Relaxed point defects in Mo3Zn3N (Fd-3m)

Each is one defect in a periodic cell, named by the atoms that it adds and removes. Nearby atoms may have rearranged, and its site needn't be the most stable one. Unless it was free, the lattice is the bulk crystal's, which may come from another functional.

One interstitial Ne atom (Mo48N16NeZn48), relaxed in r2SCAN with the lattice free:
113
Lattice="0.0001 0.0001 -11.3046 11.3029 0.0325 -0.0001 -0.0325 -11.3029 0.0001" pbc="T T T"
Zn 2.813 -8.482 -11.302
N 8.523 -8.378 -11.252
Zn 5.631 -5.664 -11.302
Zn 8.451 -2.785 -11.302
N 5.559 -0.072 -11.251
Zn 11.269 0.033 -11.302
Mo 7.025 -9.876 -10.925
Zn 8.009 -5.147 -10.85
Zn 2.296 -10.861 -10.85
Zn 0.451 -8.924 -10.85
Zn 6.073 -3.303 -10.85
Mo 9.893 -7.008 -10.531
Mo 4.188 -1.443 -10.53
Mo 4.745 -9.885 -9.86
Mo 9.305 -9.867 -9.86
Mo 7.034 -7.596 -9.86
Mo 1.388 -6.384 -9.897
Mo 3.533 -4.24 -9.897
Mo 10.549 -4.21 -9.897
Mo 1.391 -2.098 -9.897
Mo 7.048 -0.853 -9.86
Mo 4.183 -7.034 -9.225
Mo 9.899 -1.415 -9.225
Zn 0.439 -10.865 -8.929
Zn 2.308 -8.92 -8.929
Zn 6.069 -5.16 -8.929
Zn 8.014 -3.29 -8.929
Zn -0.02 -8.471 -8.469
N 2.795 -5.647 -8.47
Zn 8.463 -5.618 -8.469
Zn 5.619 -2.831 -8.469
N 11.287 -2.803 -8.47
Zn 2.8 -0.012 -8.469
N 5.562 -8.413 -8.428
N 8.52 -0.036 -8.428
Zn 8.923 -7.978 -8.048
Zn 10.83 -6.071 -8.013
Zn 3.252 -2.379 -8.013
Zn 5.159 -0.471 -8.047
Mo 7.025 -9.876 -7.827
Mo 1.39 -4.241 -7.721
Mo 9.863 -10.523 -7.074
Mo 4.187 -9.23 -7.074
Mo 2.037 -7.062 -7.064
Mo 6.379 -7.038 -7.074
Mo 4.211 -4.888 -7.064
Mo 9.871 -3.561 -7.064
Mo 0.742 -1.42 -7.064
Mo 7.704 -1.412 -7.074
Mo 1.374 -9.893 -6.394
Mo 7.041 -4.225 -6.394
Zn 10.82 -7.979 -6.11
Zn 8.922 -6.081 -6.11
Zn 5.161 -2.368 -6.11
Zn 3.263 -0.47 -6.11
Zn 8.445 -8.456 -5.771
Zn 5.637 0.007 -5.771
N 11.252 -11.264 -5.653
N 2.798 -8.488 -5.653
N 5.637 -5.649 -5.653
Zn 11.285 -5.616 -5.655
Zn 2.797 -2.834 -5.655
N 8.445 -2.801 -5.653
Zn 7.956 -10.807 -5.248
Zn 6.094 -8.945 -5.248
Zn 2.341 -5.192 -5.2
Zn 0.439 -3.29 -5.2
Mo 4.205 -7.056 -4.92
Mo 9.878 -1.394 -4.92
Mo 1.402 -7.709 -4.255
Mo 4.858 -4.254 -4.255
Mo 9.225 -4.196 -4.255
Mo 1.377 -0.773 -4.255
Mo 3.53 -9.903 -4.238
Mo 10.52 -9.849 -4.238
Mo 7.052 -6.381 -4.238
Mo 7.03 -2.068 -4.238
Mo 9.911 -6.99 -3.581
Mo 4.172 -1.459 -3.581
Zn 5.952 -10.949 -3.462
Zn 8.098 -8.803 -3.463
Zn 0.454 -5.177 -3.289
Zn 2.325 -3.305 -3.289
Zn 5.556 -8.407 -2.976
Zn 8.527 -0.042 -2.976
N 0 -8.462 -2.851
N 8.472 -5.598 -2.851
N 5.611 -2.851 -2.851
N 2.78 -0.02 -2.851
Zn 2.813 -5.664 -2.834
Zn 11.27 -2.785 -2.834
Zn 3.249 -8.029 -2.358
Zn 5.178 -6.1 -2.358
Zn 8.904 -2.349 -2.358
Zn 10.834 -0.42 -2.358
Mo 1.374 -9.893 -2.091
Mo 7.041 -4.225 -2.091
Ne 7.026 -9.876 -1.722
Mo 4.141 -10.631 -1.443
Mo 9.909 -9.121 -1.443
Mo 0.747 -7.06 -1.426
Mo 7.78 -6.993 -1.443
Mo 9.874 -4.852 -1.427
Mo 4.209 -3.598 -1.426
Mo 6.302 -1.457 -1.443
Mo 2.033 -1.422 -1.426
Mo 1.39 -4.241 -0.753
Zn 5.203 -8.054 -0.504
Zn 3.264 -6.116 -0.46
Zn 10.818 -2.334 -0.46
Zn 8.879 -0.395 -0.504
N -0.01 -5.641 -0.005
N 2.789 -2.842 -0.006
